Relaxed crystal structures

La2HfO5 (C2/c), relaxed in PBE:
{"group": "C2/c", "cell": {"a": 11.801, "b": 5.647, "c": 7.922, "beta": 110.43}, "sites": [["La", "8f", 0.1719, 0.475, 0.3328], ["Hf", "4a", 0, 0, 0], ["O", "4e", 0, 0.1346, 0.25], ["O", "8f", 0.1365, 0.2484, 1.0338], ["O", "8f", 0.852, 0.2404, 0.896]]}

La2HfO5 (Cmcm), relaxed in PBE:
{"group": "Cmcm", "cell": {"a": 11.397, "b": 5.682, "c": 7.372}, "sites": [["La", "8g", 0.1712, 0.4289, 0.25], ["Hf", "4a", 0, 0, 0], ["O", "4c", 0, 0.1747, 0.25], ["O", "16h", 0.1342, 0.2436, 0.9394]]}

La2HfO5 (P21/m), relaxed in PBE:
{"group": "P2_1/m", "cell": {"a": 6.518, "b": 3.959, "c": 12.001, "beta": 121.23}, "sites": [["La", "2e", 0.2394, 0.75, 0.1526], ["La", "2e", 0.2515, 0.75, 0.4943], ["Hf", "2e", 0.1696, 0.75, 0.7899], ["O", "2e", 0.5099, 0.75, 0.8443], ["O", "2e", 0.515, 0.25, 0.6088], ["O", "2e", 0.0557, 0.25, 0.7618], ["O", "2e", 0.0287, 0.75, 0.9113], ["O", "2e", 1.0048, 0.75, 0.5943]]}

La2ZrO5 (P21/m), relaxed in PBE:
{"group": "P2_1/m", "cell": {"a": 6.543, "b": 3.962, "c": 12.023, "beta": 121.42}, "sites": [["La", "2e", 0.2377, 0.75, 0.1531], ["La", "2e", 0.2507, 0.75, 0.4936], ["Zr", "2e", 0.1716, 0.75, 0.7908], ["O", "2e", 0.512, 0.75, 0.8449], ["O", "2e", 0.5141, 0.25, 0.6082], ["O", "2e", 0.0513, 0.25, 0.7607], ["O", "2e", 0.0286, 0.75, 0.9118], ["O", "2e", 0.0064, 0.75, 0.5941]]}

La4Zr3O12 (P-1), relaxed in PBE:
{"group": "P-1", "cell": {"a": 6.568, "b": 6.89, "c": 6.654, "alpha": 99.65, "beta": 100.62, "gamma": 97.08}, "sites": [["Zr", "1a", 0, 0, 0], ["Zr", "2i", 0.1547, 0.3374, 0.5963], ["La", "2i", 0.6203, 0.1295, 0.2986], ["La", "2i", 0.2946, 0.6023, 0.136], ["O", "2i", 0.3061, 0.9387, 0.0599], ["O", "2i", 0.0793, 0.2818, 0.8876], ["O", "2i", 1.0054, 0.1427, 0.3112], ["O", "2i", 0.3949, 0.5574, 0.8062], ["O", "2i", 0.8377, 0.4233, 0.5637], ["O", "2i", 0.59, 0.8119, 0.414]]}

La4Zr3O12 (P1), relaxed in PBE:
{"group": "P1", "cell": {"a": 6.611, "b": 6.714, "c": 6.685, "alpha": 98.26, "beta": 98.72, "gamma": 98.24}, "sites": [["Zr", "1a", 0, 0, 0], ["Zr", "1a", 0.1273, 0.3129, 0.5952], ["La", "1a", 0.5933, 0.1359, 0.3124], ["La", "1a", 0.2784, 0.6005, 0.1337], ["La", "1a", 0.8507, 0.6974, 0.4107], ["Zr", "1a", 0.3932, 0.8777, 0.7249], ["La", "1a", 0.6873, 0.398, 0.8652], ["O", "1a", 0.3071, 0.9512, 0.0623], ["O", "1a", 0.0636, 0.2963, 0.9048], ["O", "1a", 0.9749, 0.0992, 0.3169], ["O", "1a", 0.6761, 0.0293, 0.9162], ["O", "1a", 0.9214, 0.7056, 0.0611], ["O", "1a", 0.0736, 0.9024, 0.7023], ["O", "1a", 0.3883, 0.5883, 0.8016], ["O", "1a", 0.823, 0.3932, 0.5672], ["O", "1a", 0.5361, 0.8272, 0.4682], ["O", "1a", 0.5758, 0.4387, 0.1861], ["O", "1a", 0.1582, 0.5404, 0.4311], ["O", "1a", 0.3944, 0.1773, 0.6122]]}

La2ZrO5 (C2/m), relaxed in PBE:
{"group": "C2/m", "cell": {"a": 21.373, "b": 3.959, "c": 6.554, "beta": 106.41}, "sites": [["La", "2a", 0, 0, 0], ["La", "2d", 0, 0.5, 0.5], ["La", "4i", 0.3272, 0, 0.6601], ["Zr", "4i", 0.1454, 0, 0.7757], ["O", "4i", 0.1711, 0, 0.0887], ["O", "4i", 0.6303, 0, 0.6727], ["O", "4i", 0.2059, 0, 0.574], ["O", "4i", 0.0464, 0, 0.7091], ["O", "4i", 0.5546, 0, 0.2081]]}

La2O2(SO4) (I-42m), relaxed in PBE:
{"group": "I-42m", "cell": {"a": 4.257, "c": 15.025}, "sites": [["La", "4e", 0, 0, 0.3275], ["S", "2a", 0, 0, 0], ["O", "4d", 0, 0.5, 0.25], ["O", "8i", 0.1995, 0.1995, 0.0585]]}
